Relaxed point defects in Sc2Ge2O7 (C2/m)

Each is one defect in a periodic cell, named by the atoms that it adds and removes. Nearby atoms may have rearranged, and its site needn't be the most stable one. Unless it was free, the lattice is the bulk crystal's, which may come from another functional.

One interstitial Co atom (CoGe12O42Sc12, net moment 3 μB), relaxed in r2SCAN with the lattice free:
67
Lattice="0.0334 8.7345 0.035 -2.0174 0.0304 9.6813 6.724 -13.0191 14.5477" pbc="T T T"
O 0.489 4.378 1.332
O -0.331 -0.067 2.692
Ge 1.181 4.357 2.951
O 0.958 2.894 3.896
O 1.01 5.801 3.935
Sc -0.999 2.678 4.892
Sc -0.983 6.011 4.91
Sc 2.248 -1.669 4.965
O 0.294 -1.404 5.811
O 0.345 1.426 5.851
O 2.642 -0.009 6.168
O -0.723 4.317 6.175
Ge -0.009 0.002 6.824
O 1.683 -4.031 7.087
Ge 3.462 -0.092 7.727
Ge 0.11 4.422 7.726
O 0.933 -0.042 8.321
O -0.253 5.969 8.504
O -0.021 2.882 8.59
O 3.135 -1.525 8.687
O 3.307 1.349 8.701
Sc 1.198 -1.679 9.581
Sc 1.305 1.535 9.609
Sc -1.903 2.699 9.675
Sc 4.467 -6.013 9.809
Sc 4.511 -2.712 9.789
Ge 1.478 -4.36 10.406
O 2.474 -5.855 10.541
O -0.656 -1.482 10.682
O -0.608 1.427 10.676
O 2.577 -2.81 10.81
O 4.83 -4.348 11.037
O 1.547 -0.041 10.999
Ge -0.763 -0.024 11.661
O 3.918 -8.48 12.025
O 0.873 -4.38 12.217
Ge 2.312 0.1 12.611
Ge 5.422 -4.277 12.703
Co 2.219 -3.092 12.677
O 0.141 -0.018 13.204
O 3.485 -4.226 13.485
O 5.42 -5.789 13.631
O 5.472 -2.764 13.645
O 2.316 -1.395 13.608
O 2.181 1.522 13.639
Sc 3.504 -5.949 14.597
Sc 0.286 1.701 14.6
Sc 3.715 -2.633 14.87
O 1.674 -2.892 15.517
O 4.817 -7.264 15.607
O 1.555 -5.756 15.594
O 5.103 -10.193 15.717
O 3.905 -4.339 16.038
Ge 1.361 -4.293 16.549
Ge 4.691 -8.713 16.565
O 3.063 -0.401 16.871
Ge 4.73 -4.344 17.576
O 5.467 -8.646 18.133
O 2.051 -4.329 18.163
O 4.384 -5.797 18.47
O 4.429 -2.894 18.514
O 3.756 -10.105 20.4
O 3.86 -7.203 20.434
Ge 3.586 -8.657 21.383
O 5.143 -4.182 21.962
O 4.368 -8.68 22.967
Sc 4.723 -6.983 24.236
